Relaxed structures from a DFT study of these cases:
- the reaction Zn* + 2 Cl* → Zn vacancy + ZnCl2(g) at a top Zn atom (originally bonded to 4 Cl) on δ-ZnCl2(100)
- the reaction Zn* + 2 Cl* + 2 THF(g) → Zn vacancy + ZnCl2(THF)2(g) at a top Zn atom (originally bonded to 4 Cl) on δ-ZnCl2(100)
- the vacancy left by removing a top Zn atom (originally bonded to 4 Cl) and 2 Cl on δ-ZnCl2(100)
- the etch reaction ZnCl2(s) + 2 THF(g) → ZnCl2(THF)2(g) of bulk ZnCl2 (Pna21)
- a top Zn atom (originally bonded to 4 Cl) carrying 1 THF on δ-ZnCl2(100)

They can include metastable forms and reference structures, such as a clean host or a free molecule. Learned potentials proposed many of the starting structures, and made any amorphous part.

A molecule (C8Cl2H16O2Zn), relaxed in r2SCAN+rVV10:
29
C8Cl2H16O2Zn
Zn -0.295 0.188 -1.006
Cl -1.737 -1.261 -1.702
Cl 0.702 1.918 -1.828
O -1.015 0.749 0.877
C -0.307 1.848 1.507
C -1.086 3.119 1.141
C -2.393 2.594 0.508
C -2.412 1.128 0.904
H 0.713 1.829 1.128
H -0.307 1.661 2.584
H -1.281 3.718 2.03
H -0.528 3.725 0.43
H -3.277 3.126 0.857
H -2.347 2.679 -0.578
H -2.78 0.981 1.925
H -2.937 0.465 0.22
O 1.247 -0.894 -0.093
C 0.87 -2.203 0.41
C 1.211 -3.199 -0.707
C 2.038 -2.371 -1.715
C 2.405 -1.125 -0.93
H -0.188 -2.157 0.655
H 1.455 -2.384 1.316
H 1.783 -4.038 -0.31
H 0.307 -3.585 -1.172
H 2.916 -2.902 -2.081
H 1.421 -2.096 -2.572
H 3.267 -1.289 -0.274
H 2.556 -0.225 -1.523

A molecule (C8Cl2H16O2Zn), relaxed in r2SCAN+rVV10:
29
C8Cl2H16O2Zn
Zn -0.421 0.267 1.648
Cl -1.932 -1.14 2.265
Cl 0.448 2.109 2.351
O 1.194 -0.9 1.073
C 0.959 -2.136 0.364
C 2.357 -2.679 0.064
C 3.281 -1.442 0.181
C 2.319 -0.285 0.412
H 0.344 -2.76 1.008
H 0.407 -1.907 -0.554
H 2.641 -3.441 0.788
H 2.394 -3.13 -0.927
H 3.952 -1.548 1.032
H 3.888 -1.285 -0.709
H 2.681 0.504 1.066
H 1.971 0.152 -0.532
O -0.875 0.653 -0.414
C -2.164 0.192 -0.888
C -3.122 1.337 -0.576
C -2.209 2.589 -0.54
C -0.818 2.037 -0.838
H -2.073 0.014 -1.965
H -2.388 -0.736 -0.367
H -3.59 1.174 0.395
H -3.909 1.412 -1.325
H -2.222 3.048 0.448
H -2.502 3.343 -1.27
H -0.594 2.044 -1.91
H -0.017 2.515 -0.279
